Relaxed structures from a DFT study of an adlayer of Cp on Ni/Si-terminated NiSi(111)

They can include metastable forms and reference structures, such as a clean host or a free molecule. Learned potentials proposed many of the starting structures, and made any amorphous part.

A slab (C25H25Ni56Si64), relaxed in rev-vdW-DF2 with the first 68 atoms held:
170
Lattice="12.7812 0 0 -2.3901 12.0786 0 0 0 27.5" pbc="T T F"
Si 12.391 1.375 6
Si 5.402 4.395 6
Si 11.195 7.415 6
Si 4.207 10.434 6
Ni 7.761 0.351 6.214
Ni 0.773 3.371 6.214
Ni 6.566 6.391 6.214
Ni -0.422 9.41 6.214
Si 2.795 2.331 6.349
Si 8.588 5.351 6.349
Si 1.6 8.37 6.349
Si 7.393 11.39 6.349
Si 8.068 2.721 6.425
Si 1.08 5.741 6.425
Si 6.873 8.76 6.425
Si -0.115 11.78 6.425
Ni 10.09 1.681 6.56
Ni 3.102 4.701 6.56
Ni 8.895 7.721 6.56
Ni 1.907 10.74 6.56
Si 5.46 0.657 6.774
Si 11.253 3.677 6.774
Si 4.265 6.697 6.774
Si 10.058 9.716 6.774
Ni 4.741 2.824 7.511
Ni 10.534 5.844 7.511
Ni 3.546 8.863 7.511
Ni 9.339 11.883 7.511
Ni 1.213 1.257 7.78
Ni 7.007 4.277 7.78
Ni 0.018 7.296 7.78
Ni 5.811 10.316 7.78
Si 7.483 0.404 8.517
Si 0.494 3.424 8.517
Si 6.288 6.443 8.517
Si -0.701 9.463 8.517
Ni 8.646 2.4 8.731
Ni 1.658 5.42 8.731
Ni 7.451 8.439 8.731
Ni 0.463 11.459 8.731
Si 10.668 1.36 8.866
Si 3.16 1.75 8.942
Si 3.68 4.379 8.866
Si 8.953 4.77 8.942
Si 9.473 7.399 8.866
Si 1.965 7.789 8.942
Si 2.485 10.419 8.866
Si 7.758 10.809 8.942
Ni 5.182 0.71 9.077
Ni 10.975 3.73 9.077
Ni 3.987 6.749 9.077
Ni 9.78 9.769 9.077
Si 6.345 2.706 9.291
Si -0.643 5.725 9.291
Si 5.15 8.745 9.291
Si -1.838 11.765 9.291
Ni -0.167 1.853 10.028
Ni 5.627 4.873 10.028
Ni -1.362 7.892 10.028
Ni 4.432 10.912 10.028
Ni 9.087 0.286 10.296
Ni 2.099 3.305 10.296
Ni 7.892 6.325 10.296
Ni 0.903 9.345 10.296
Si 8.368 2.453 11.033
Si 1.38 5.472 11.033
Si 7.173 8.492 11.033
Si 0.185 11.512 11.033
Ni 3.74 1.411 11.206
Ni 2.538 7.481 11.238
Si 5.695 0.331 11.435
Si 11.502 3.4 11.376
Ni 9.521 4.484 11.398
Si 4.501 6.386 11.411
Si 10.334 9.447 11.387
Ni 8.336 10.522 11.408
Si 11.074 0.756 11.521
Si 4.026 3.771 11.476
Si 9.883 6.796 11.501
Si 2.84 9.834 11.462
Ni 6.062 2.705 11.561
Ni 4.874 8.755 11.568
Si 1.486 1.703 11.708
Si 7.217 4.731 11.716
Ni -0.88 5.764 11.725
Si 0.281 7.735 11.702
Si 6.027 10.777 11.709
Ni -2.067 11.798 11.746
Ni 0.701 3.799 12.44
Ni -0.466 9.846 12.519
Ni 7.584 0.874 12.587
Ni 6.396 6.909 12.584
Ni 9.895 2.305 12.777
Ni 8.704 8.335 12.757
Ni 2.866 5.229 12.934
Ni 1.676 11.273 12.986
Si 3.514 1.372 13.564
Si 2.311 7.391 13.587
Ni 3.431 9.422 13.649
Ni 4.616 3.399 13.68
Si 0.592 5.531 13.825
Ni 10.323 6.564 13.843
Si -0.664 11.625 13.842
Ni 11.494 0.551 13.868
Ni 1.095 1.7 13.86
Si 11.881 2.813 13.856
Si 9.098 4.219 13.881
Ni 6.855 4.72 13.883
Ni -0.127 7.682 13.864
Si 10.669 8.841 13.851
Si 7.858 10.231 13.851
Ni 5.632 10.752 13.864
Si 6.746 2.517 13.988
Si 4.814 5.696 14.013
Si 5.571 8.549 14.015
Si 3.615 11.72 14.114
Si 9.203 0.653 14.244
Si 8.048 6.698 14.217
Si 1.246 9.448 14.415
Si 2.441 3.446 14.458
C 11.583 3.868 15.444
C 10.326 9.909 15.419
C -0.278 5.117 15.492
C 8.855 10.389 15.541
C -1.553 11.172 15.494
C 12.662 0.254 15.647
C 10.12 4.374 15.577
C -1.215 6.3 15.602
C 7.017 1.73 15.723
C 5.843 7.685 15.73
C 10.227 5.864 15.759
C 4.912 6.449 15.805
C 8.941 11.876 15.77
C 6.083 0.506 15.889
C 8.438 1.162 15.983
C 7.268 7.112 15.965
H 0.218 1.165 16.149
H -0.857 7.212 16.099
H 5.069 0.787 16.215
H 3.903 6.67 16.176
H 11.823 3.193 16.284
H 0.436 5.099 16.333
H 3.545 9.048 16.345
H 10.549 9.225 16.257
H 8.305 9.863 16.34
H -0.848 11.161 16.34
H 10.622 0.317 16.411
H 9.105 1.913 16.441
H 9.571 3.873 16.393
H 9.532 6.412 16.395
C 1.361 9.676 16.408
H 6.779 2.495 16.487
H 7.914 7.82 16.511
H 5.604 8.408 16.534
H 1.482 10.771 16.495
C 5.698 5.468 16.621
C 6.992 5.833 16.717
C 2.569 8.893 16.795
C 4.461 11.719 16.844
C 5.758 12.073 16.889
H 5.269 4.543 17.012
H 7.764 5.251 17.224
C 0.3 9.109 17.287
H -0.715 9.483 17.366
H 4.023 10.884 17.388
H 6.518 11.558 17.48
C 2.225 7.944 17.709
C 0.818 8.088 18.024
H 2.895 7.206 18.151
H 0.271 7.483 18.748

A slab (C25H25Ni56Si64), relaxed in rev-vdW-DF2 with the first 68 atoms held:
170
Lattice="12.7812 0 0 -2.3901 12.0786 0 0 0 27.5" pbc="T T F"
Si 12.391 1.375 6
Si 5.402 4.395 6
Si 11.195 7.415 6
Si 4.207 10.434 6
Ni 7.761 0.351 6.214
Ni 0.773 3.371 6.214
Ni 6.566 6.391 6.214
Ni -0.422 9.41 6.214
Si 2.795 2.331 6.349
Si 8.588 5.351 6.349
Si 1.6 8.37 6.349
Si 7.393 11.39 6.349
Si 8.068 2.721 6.425
Si 1.08 5.741 6.425
Si 6.873 8.76 6.425
Si -0.115 11.78 6.425
Ni 10.09 1.681 6.56
Ni 3.102 4.701 6.56
Ni 8.895 7.721 6.56
Ni 1.907 10.74 6.56
Si 5.46 0.657 6.774
Si 11.253 3.677 6.774
Si 4.265 6.697 6.774
Si 10.058 9.716 6.774
Ni 4.741 2.824 7.511
Ni 10.534 5.844 7.511
Ni 3.546 8.863 7.511
Ni 9.339 11.883 7.511
Ni 1.213 1.257 7.78
Ni 7.007 4.277 7.78
Ni 0.018 7.296 7.78
Ni 5.811 10.316 7.78
Si 7.483 0.404 8.517
Si 0.494 3.424 8.517
Si 6.288 6.443 8.517
Si -0.701 9.463 8.517
Ni 8.646 2.4 8.731
Ni 1.658 5.42 8.731
Ni 7.451 8.439 8.731
Ni 0.463 11.459 8.731
Si 10.668 1.36 8.866
Si 3.16 1.75 8.942
Si 3.68 4.379 8.866
Si 8.953 4.77 8.942
Si 9.473 7.399 8.866
Si 1.965 7.789 8.942
Si 2.485 10.419 8.866
Si 7.758 10.809 8.942
Ni 5.182 0.71 9.077
Ni 10.975 3.73 9.077
Ni 3.987 6.749 9.077
Ni 9.78 9.769 9.077
Si 6.345 2.706 9.291
Si -0.643 5.725 9.291
Si 5.15 8.745 9.291
Si -1.838 11.765 9.291
Ni -0.167 1.853 10.028
Ni 5.627 4.873 10.028
Ni -1.362 7.892 10.028
Ni 4.432 10.912 10.028
Ni 9.087 0.286 10.296
Ni 2.099 3.305 10.296
Ni 7.892 6.325 10.296
Ni 0.903 9.345 10.296
Si 8.368 2.453 11.033
Si 1.38 5.472 11.033
Si 7.173 8.492 11.033
Si 0.185 11.512 11.033
Ni 3.752 1.442 11.234
Ni 2.523 7.48 11.275
Ni 8.32 10.488 11.257
Si 5.743 0.376 11.382
Si 11.051 0.769 11.393
Si 11.568 3.43 11.419
Ni 9.542 4.488 11.382
Si 10.348 9.415 11.404
Si 2.861 9.824 11.398
Si 4.034 3.782 11.483
Si 4.481 6.363 11.458
Ni 6.085 2.728 11.564
Si 9.868 6.805 11.592
Ni 4.867 8.731 11.552
Ni -2.121 11.782 11.565
Si 1.488 1.667 11.736
Si 7.232 4.742 11.704
Si 0.245 7.783 11.719
Ni -0.874 5.773 11.774
Si 6.029 10.774 11.81
Ni 7.627 0.89 12.613
Ni 0.754 3.796 12.568
Ni 6.4 6.919 12.573
Ni -0.491 9.964 12.571
Ni 9.938 2.322 12.701
Ni 8.704 8.405 12.843
Ni 1.755 11.311 12.786
Ni 2.87 5.258 12.989
Ni 11.509 0.44 13.626
Si 3.437 1.258 13.616
Ni 3.386 9.444 13.596
Si 7.972 10.475 13.631
Ni 4.654 3.339 13.655
Si 2.233 7.438 13.653
Si 9.053 4.197 13.799
Ni 1.083 1.563 13.919
Si 11.892 2.708 13.924
Ni 6.831 4.703 13.854
Si 0.457 5.597 13.87
Ni -0.164 7.768 13.851
Si 5.519 8.579 13.927
Si -1.727 11.426 13.929
Si 3.612 11.794 13.925
Ni 10.285 6.681 13.959
Si 10.658 8.985 13.974
Ni 5.684 10.805 14.046
Si 6.798 2.495 14.085
Si 4.815 5.649 14.125
Si 9.35 0.75 14.193
Si 7.98 6.698 14.26
Si 1.141 9.645 14.279
Si 2.477 3.368 14.369
C 11.461 3.83 15.429
C 9.996 4.323 15.501
C -0.409 5.088 15.524
C 6.221 0.327 15.747
C 11.421 6.239 15.729
C 5.777 7.809 15.677
C 7.157 1.566 15.777
C 10.089 5.797 15.807
C 8.604 0.994 15.932
C 4.876 6.562 15.871
C 7.207 7.288 15.972
H 3.847 6.816 16.172
H -1.019 7.153 16.222
C 1.036 10.049 16.214
C 4.696 11.248 16.161
H 5.292 0.458 16.313
H 11.628 3.174 16.298
C 2.52 3.491 16.349
H 9.409 3.767 16.253
H 1.565 11.016 16.256
C 6.016 11.61 16.254
H 0.31 5.034 16.358
H 9.367 6.303 16.445
H 7.867 8.083 16.364
H 5.518 8.567 16.441
H 4.773 3.178 16.485
H 4.285 10.283 16.456
H 6.918 2.231 16.627
H 2.472 4.577 16.553
H -1.063 10.869 16.551
H 6.818 10.97 16.628
H 9.228 1.537 16.658
C 3.786 2.845 16.794
H 2.713 8.603 16.784
C -0.332 10.099 16.788
C 5.649 5.771 16.886
C 6.931 6.173 16.944
C 1.685 8.924 16.943
C 1.469 2.669 17.015
H 0.407 2.868 16.973
H 5.22 4.96 17.472
C 3.491 1.765 17.574
H 7.689 5.722 17.589
C 2.055 1.654 17.708
C -0.479 9.079 17.684
C 0.77 8.344 17.772
H 4.212 1.095 18.044
H 1.537 0.88 18.272
H -1.378 8.855 18.258
H 0.942 7.473 18.405

A slab (C25H25Ni56Si64), relaxed in rev-vdW-DF2 with the first 68 atoms held:
170
Lattice="12.7812 0 0 -2.3901 12.0786 0 0 0 27.5" pbc="T T F"
Si 12.391 1.375 6
Si 5.402 4.395 6
Si 11.195 7.415 6
Si 4.207 10.434 6
Ni 7.761 0.351 6.214
Ni 0.773 3.371 6.214
Ni 6.566 6.391 6.214
Ni -0.422 9.41 6.214
Si 2.795 2.331 6.349
Si 8.588 5.351 6.349
Si 1.6 8.37 6.349
Si 7.393 11.39 6.349
Si 8.068 2.721 6.425
Si 1.08 5.741 6.425
Si 6.873 8.76 6.425
Si -0.115 11.78 6.425
Ni 10.09 1.681 6.56
Ni 3.102 4.701 6.56
Ni 8.895 7.721 6.56
Ni 1.907 10.74 6.56
Si 5.46 0.657 6.774
Si 11.253 3.677 6.774
Si 4.265 6.697 6.774
Si 10.058 9.716 6.774
Ni 4.741 2.824 7.511
Ni 10.534 5.844 7.511
Ni 3.546 8.863 7.511
Ni 9.339 11.883 7.511
Ni 1.213 1.257 7.78
Ni 7.007 4.277 7.78
Ni 0.018 7.296 7.78
Ni 5.811 10.316 7.78
Si 7.483 0.404 8.517
Si 0.494 3.424 8.517
Si 6.288 6.443 8.517
Si -0.701 9.463 8.517
Ni 8.646 2.4 8.731
Ni 1.658 5.42 8.731
Ni 7.451 8.439 8.731
Ni 0.463 11.459 8.731
Si 10.668 1.36 8.866
Si 3.16 1.75 8.942
Si 3.68 4.379 8.866
Si 8.953 4.77 8.942
Si 9.473 7.399 8.866
Si 1.965 7.789 8.942
Si 2.485 10.419 8.866
Si 7.758 10.809 8.942
Ni 5.182 0.71 9.077
Ni 10.975 3.73 9.077
Ni 3.987 6.749 9.077
Ni 9.78 9.769 9.077
Si 6.345 2.706 9.291
Si -0.643 5.725 9.291
Si 5.15 8.745 9.291
Si -1.838 11.765 9.291
Ni -0.167 1.853 10.028
Ni 5.627 4.873 10.028
Ni -1.362 7.892 10.028
Ni 4.432 10.912 10.028
Ni 9.087 0.286 10.296
Ni 2.099 3.305 10.296
Ni 7.892 6.325 10.296
Ni 0.903 9.345 10.296
Si 8.368 2.453 11.033
Si 1.38 5.472 11.033
Si 7.173 8.492 11.033
Si 0.185 11.512 11.033
Ni 3.752 1.442 11.234
Ni 2.523 7.479 11.275
Ni 8.32 10.487 11.256
Si 5.744 0.376 11.382
Si 11.052 0.768 11.392
Si 11.568 3.431 11.418
Ni 9.542 4.488 11.382
Si 10.348 9.415 11.405
Si 2.861 9.823 11.398
Si 4.034 3.782 11.483
Si 4.482 6.362 11.459
Ni 6.085 2.727 11.564
Si 9.868 6.804 11.592
Ni 4.867 8.731 11.552
Ni -2.121 11.781 11.565
Si 1.488 1.667 11.738
Si 7.233 4.742 11.704
Si 0.246 7.783 11.718
Ni -0.874 5.773 11.774
Si 6.03 10.774 11.811
Ni 7.627 0.89 12.613
Ni 0.755 3.796 12.569
Ni 6.401 6.92 12.573
Ni -0.491 9.964 12.571
Ni 9.938 2.322 12.699
Ni 8.704 8.405 12.843
Ni 1.757 11.31 12.786
Ni 2.872 5.26 12.989
Ni 11.511 0.439 13.625
Si 3.441 1.259 13.615
Ni 3.386 9.445 13.596
Si 7.973 10.475 13.63
Ni 4.656 3.341 13.656
Si 2.233 7.438 13.654
Si 9.052 4.197 13.796
Ni -0.164 7.765 13.849
Ni 1.085 1.563 13.922
Si 11.891 2.707 13.923
Ni 6.831 4.704 13.854
Si 0.456 5.595 13.872
Si 5.521 8.581 13.925
Si -1.724 11.426 13.931
Si 3.613 11.794 13.926
Ni 10.285 6.68 13.959
Si 10.658 8.983 13.973
Ni 5.687 10.807 14.047
Si 6.798 2.496 14.084
Si 4.816 5.651 14.129
Si 9.352 0.752 14.192
Si 7.979 6.698 14.26
Si 1.14 9.642 14.277
Si 2.48 3.37 14.362
C 11.458 3.827 15.429
C 9.993 4.322 15.499
C -0.411 5.084 15.526
C 6.226 0.326 15.747
C 11.419 6.235 15.731
C 5.778 7.813 15.676
C 7.159 1.568 15.777
C 10.087 5.795 15.807
C 8.607 1 15.931
C 4.876 6.567 15.874
C 7.208 7.292 15.972
H 9.405 3.766 16.25
H 3.847 6.823 16.173
H -1.02 7.15 16.222
C 1.031 10.041 16.212
H 1.494 11.042 16.247
C 4.706 11.25 16.16
H 5.298 0.452 16.315
H 11.621 3.175 16.302
C 2.506 3.472 16.342
C 6.024 11.616 16.254
H 0.305 5.027 16.362
H 9.364 6.3 16.444
H 7.869 8.088 16.361
H 5.52 8.573 16.439
H 4.763 3.217 16.514
H 4.299 10.285 16.458
H 6.917 2.232 16.626
H 2.425 4.552 16.563
H -1.117 10.714 16.577
H 6.828 10.979 16.628
H 9.231 1.546 16.655
C 3.78 2.853 16.799
H 2.806 8.704 16.751
C -0.329 9.999 16.807
H 0.399 2.773 16.907
C 5.649 5.782 16.893
C 6.931 6.183 16.949
C 1.763 8.962 16.93
C 1.466 2.606 16.97
H 5.218 4.976 17.486
C 3.502 1.752 17.556
H 7.688 5.736 17.598
C 2.068 1.595 17.656
C -0.391 8.974 17.707
C 0.903 8.322 17.773
H 4.233 1.097 18.03
H 1.562 0.794 18.192
H -1.264 8.695 18.299
H 1.143 7.464 18.402

A slab (C25H25Ni56Si64), relaxed in rev-vdW-DF2 with the first 68 atoms held:
170
Lattice="12.7812 0 0 -2.3901 12.0786 0 0 0 27.5" pbc="T T F"
Si 12.391 1.375 6
Si 5.402 4.395 6
Si 11.195 7.415 6
Si 4.207 10.434 6
Ni 7.761 0.351 6.214
Ni 0.773 3.371 6.214
Ni 6.566 6.391 6.214
Ni -0.422 9.41 6.214
Si 2.795 2.331 6.349
Si 8.588 5.351 6.349
Si 1.6 8.37 6.349
Si 7.393 11.39 6.349
Si 8.068 2.721 6.425
Si 1.08 5.741 6.425
Si 6.873 8.76 6.425
Si -0.115 11.78 6.425
Ni 10.09 1.681 6.56
Ni 3.102 4.701 6.56
Ni 8.895 7.721 6.56
Ni 1.907 10.74 6.56
Si 5.46 0.657 6.774
Si 11.253 3.677 6.774
Si 4.265 6.697 6.774
Si 10.058 9.716 6.774
Ni 4.741 2.824 7.511
Ni 10.534 5.844 7.511
Ni 3.546 8.863 7.511
Ni 9.339 11.883 7.511
Ni 1.213 1.257 7.78
Ni 7.007 4.277 7.78
Ni 0.018 7.296 7.78
Ni 5.811 10.316 7.78
Si 7.483 0.404 8.517
Si 0.494 3.424 8.517
Si 6.288 6.443 8.517
Si -0.701 9.463 8.517
Ni 8.646 2.4 8.731
Ni 1.658 5.42 8.731
Ni 7.451 8.439 8.731
Ni 0.463 11.459 8.731
Si 10.668 1.36 8.866
Si 3.16 1.75 8.942
Si 3.68 4.379 8.866
Si 8.953 4.77 8.942
Si 9.473 7.399 8.866
Si 1.965 7.789 8.942
Si 2.485 10.419 8.866
Si 7.758 10.809 8.942
Ni 5.182 0.71 9.077
Ni 10.975 3.73 9.077
Ni 3.987 6.749 9.077
Ni 9.78 9.769 9.077
Si 6.345 2.706 9.291
Si -0.643 5.725 9.291
Si 5.15 8.745 9.291
Si -1.838 11.765 9.291
Ni -0.167 1.853 10.028
Ni 5.627 4.873 10.028
Ni -1.362 7.892 10.028
Ni 4.432 10.912 10.028
Ni 9.087 0.286 10.296
Ni 2.099 3.305 10.296
Ni 7.892 6.325 10.296
Ni 0.903 9.345 10.296
Si 8.368 2.453 11.033
Si 1.38 5.472 11.033
Si 7.173 8.492 11.033
Si 0.185 11.512 11.033
Ni 3.752 1.442 11.234
Ni 2.523 7.48 11.275
Ni 8.32 10.488 11.257
Si 5.743 0.376 11.382
Si 11.051 0.769 11.392
Si 11.568 3.43 11.418
Ni 9.542 4.487 11.382
Si 10.348 9.415 11.404
Si 2.861 9.823 11.398
Si 4.035 3.782 11.482
Si 4.482 6.362 11.458
Ni 6.085 2.727 11.564
Si 9.868 6.804 11.592
Ni 4.867 8.731 11.552
Ni -2.121 11.782 11.565
Si 1.488 1.667 11.736
Si 7.232 4.742 11.704
Si 0.246 7.783 11.718
Ni -0.874 5.773 11.774
Si 6.03 10.774 11.81
Ni 7.627 0.889 12.613
Ni 0.754 3.796 12.569
Ni 6.4 6.919 12.573
Ni -0.491 9.963 12.571
Ni 9.938 2.322 12.7
Ni 8.704 8.405 12.843
Ni 1.755 11.31 12.785
Ni 2.871 5.258 12.988
Ni 11.509 0.439 13.625
Si 3.438 1.257 13.615
Ni 3.385 9.444 13.596
Si 7.972 10.474 13.631
Ni 4.655 3.339 13.655
Si 2.233 7.438 13.653
Si 9.051 4.197 13.798
Ni -0.164 7.766 13.85
Ni 1.083 1.562 13.92
Si 11.891 2.707 13.924
Ni 6.83 4.704 13.854
Si 0.455 5.596 13.871
Si 5.519 8.579 13.925
Si -1.727 11.425 13.928
Si 3.612 11.794 13.925
Ni 10.284 6.68 13.959
Si 10.658 8.983 13.973
Ni 5.685 10.805 14.047
Si 6.798 2.495 14.085
Si 4.815 5.649 14.128
Si 9.351 0.751 14.192
Si 7.979 6.698 14.26
Si 1.14 9.643 14.278
Si 2.478 3.369 14.362
C 11.458 3.828 15.429
C 9.993 4.322 15.5
C -0.412 5.085 15.526
C 6.222 0.326 15.746
C 11.419 6.236 15.731
C 5.776 7.811 15.676
C 7.157 1.566 15.777
C 10.086 5.796 15.807
C 8.604 0.995 15.932
C 4.876 6.564 15.873
C 7.207 7.291 15.972
H 3.847 6.819 16.173
H -1.021 7.15 16.223
C 1.032 10.045 16.213
C 4.698 11.247 16.16
H 5.293 0.455 16.312
H 11.622 3.175 16.301
C 2.51 3.478 16.342
H 9.405 3.766 16.251
H 1.544 11.021 16.255
C 6.018 11.61 16.253
H 0.306 5.029 16.361
H 9.364 6.301 16.445
H 7.867 8.087 16.361
H 5.517 8.57 16.439
H 4.767 3.208 16.502
H 4.288 10.283 16.455
H 6.916 2.23 16.626
H 2.439 4.56 16.557
H -1.082 10.829 16.552
H 6.82 10.972 16.628
H 9.228 1.538 16.657
C 3.783 2.853 16.795
H 2.733 8.627 16.779
C -0.336 10.072 16.789
H 0.402 2.801 16.925
C 5.649 5.778 16.891
C 6.931 6.18 16.948
C 1.701 8.931 16.94
C 1.468 2.626 16.983
H 5.219 4.971 17.483
C 3.501 1.759 17.562
H 7.688 5.733 17.596
C 2.066 1.616 17.674
C -0.463 9.051 17.687
C 0.797 8.336 17.772
H 4.229 1.101 18.036
H 1.557 0.824 18.221
H -1.358 8.814 18.264
H 0.984 7.468 18.404

A slab (C30H30Ni56Si64), relaxed in rev-vdW-DF2 with the first 68 atoms held:
180
Lattice="12.7812 0 0 -2.3901 12.0786 0 0 0 27.5" pbc="T T F"
Si 12.391 1.375 6
Si 5.402 4.395 6
Si 11.195 7.415 6
Si 4.207 10.434 6
Ni 7.761 0.351 6.214
Ni 0.773 3.371 6.214
Ni 6.566 6.391 6.214
Ni -0.422 9.41 6.214
Si 2.795 2.331 6.349
Si 8.588 5.351 6.349
Si 1.6 8.37 6.349
Si 7.393 11.39 6.349
Si 8.068 2.721 6.425
Si 1.08 5.741 6.425
Si 6.873 8.76 6.425
Si -0.115 11.78 6.425
Ni 10.09 1.681 6.56
Ni 3.102 4.701 6.56
Ni 8.895 7.721 6.56
Ni 1.907 10.74 6.56
Si 5.46 0.657 6.774
Si 11.253 3.677 6.774
Si 4.265 6.697 6.774
Si 10.058 9.716 6.774
Ni 4.741 2.824 7.511
Ni 10.534 5.844 7.511
Ni 3.546 8.863 7.511
Ni 9.339 11.883 7.511
Ni 1.213 1.257 7.78
Ni 7.007 4.277 7.78
Ni 0.018 7.296 7.78
Ni 5.811 10.316 7.78
Si 7.483 0.404 8.517
Si 0.494 3.424 8.517
Si 6.288 6.443 8.517
Si -0.701 9.463 8.517
Ni 8.646 2.4 8.731
Ni 1.658 5.42 8.731
Ni 7.451 8.439 8.731
Ni 0.463 11.459 8.731
Si 10.668 1.36 8.866
Si 3.16 1.75 8.942
Si 3.68 4.379 8.866
Si 8.953 4.77 8.942
Si 9.473 7.399 8.866
Si 1.965 7.789 8.942
Si 2.485 10.419 8.866
Si 7.758 10.809 8.942
Ni 5.182 0.71 9.077
Ni 10.975 3.73 9.077
Ni 3.987 6.749 9.077
Ni 9.78 9.769 9.077
Si 6.345 2.706 9.291
Si -0.643 5.725 9.291
Si 5.15 8.745 9.291
Si -1.838 11.765 9.291
Ni -0.167 1.853 10.028
Ni 5.627 4.873 10.028
Ni -1.362 7.892 10.028
Ni 4.432 10.912 10.028
Ni 9.087 0.286 10.296
Ni 2.099 3.305 10.296
Ni 7.892 6.325 10.296
Ni 0.903 9.345 10.296
Si 8.368 2.453 11.033
Si 1.38 5.472 11.033
Si 7.173 8.492 11.033
Si 0.185 11.512 11.033
Ni 3.733 1.439 11.249
Ni 2.538 7.479 11.249
Si 5.686 0.333 11.433
Si 11.522 3.402 11.382
Ni 9.531 4.481 11.402
Si 4.492 6.372 11.433
Si 10.327 9.442 11.382
Ni 8.336 10.521 11.402
Si 11.078 0.755 11.5
Si 4.034 3.793 11.454
Si 9.883 6.795 11.5
Si 2.839 9.832 11.454
Ni 6.065 2.707 11.563
Ni 4.87 8.746 11.563
Si 1.478 1.69 11.697
Si 7.224 4.73 11.699
Si 0.283 7.73 11.697
Si 6.029 10.769 11.699
Ni -0.874 5.755 11.754
Ni -2.069 11.795 11.754
Ni 0.723 3.795 12.498
Ni -0.472 9.834 12.498
Ni 7.587 0.863 12.574
Ni 6.392 6.902 12.574
Ni 9.892 2.296 12.763
Ni 8.697 8.335 12.762
Ni 2.87 5.217 12.986
Ni 1.675 11.256 12.986
Si 3.507 1.344 13.601
Ni 4.624 3.372 13.639
Si 2.312 7.383 13.601
Ni 3.429 9.412 13.639
Ni 11.496 0.543 13.835
Si 11.854 2.813 13.849
Si 0.557 5.563 13.823
Ni 10.301 6.582 13.834
Si 10.659 8.852 13.849
Si -0.639 11.602 13.823
Ni 1.06 1.664 13.861
Si 9.069 4.199 13.858
Ni 6.84 4.704 13.852
Ni -0.136 7.703 13.861
Si 7.873 10.239 13.858
Ni 5.645 10.743 13.852
Si 6.762 2.503 13.984
Si 5.567 8.543 13.984
Si 4.824 5.663 14.085
Si 3.628 11.702 14.085
Si 9.217 0.643 14.22
Si 8.022 6.682 14.22
Si 2.448 3.402 14.429
Si 1.253 9.441 14.429
C 11.535 3.886 15.419
C 10.34 9.926 15.419
C -0.333 5.141 15.474
C -1.529 11.181 15.475
C 12.7 0.279 15.587
C 10.071 4.382 15.55
C 11.506 6.318 15.587
C 8.876 10.421 15.55
C 7.04 1.693 15.712
C 10.17 5.872 15.74
C 5.844 7.732 15.712
C 8.974 11.911 15.74
C 6.125 0.451 15.863
C 4.93 6.49 15.862
C 8.467 1.141 15.963
C 7.272 7.181 15.963
H 0.272 1.184 16.097
H -0.923 7.224 16.097
H 5.111 0.702 16.199
H 3.916 6.742 16.199
H 11.761 3.202 16.255
H 0.364 5.151 16.326
H 10.565 9.241 16.255
H -0.831 11.19 16.326
H 10.671 0.371 16.384
H 9.128 1.897 16.422
H 4.721 2.942 16.364
C 2.558 3.634 16.425
H 9.522 3.879 16.365
H 9.476 6.41 16.384
H 7.933 7.936 16.422
H 3.526 8.982 16.364
C 1.362 9.673 16.425
H 8.326 9.918 16.365
H 6.803 2.442 16.493
H 2.706 4.727 16.506
H 5.607 8.482 16.493
H 1.51 10.766 16.506
C 3.739 2.814 16.81
C 5.715 5.619 16.799
C 2.544 8.853 16.81
C 4.52 11.659 16.799
C 7.004 5.998 16.855
C 5.809 12.037 16.855
C 1.478 3.097 17.299
H 5.289 4.766 17.327
C 0.283 9.135 17.299
H 4.095 10.806 17.328
H 0.478 3.506 17.383
H 7.773 5.489 17.441
H -0.718 9.544 17.382
H 6.578 11.529 17.441
C 3.363 1.867 17.716
C 2.168 7.906 17.716
C 1.961 2.054 18.029
C 0.766 8.092 18.029
H 4.009 1.106 18.157
H 2.814 7.146 18.157
H 1.395 1.463 18.749
H 0.2 7.501 18.749
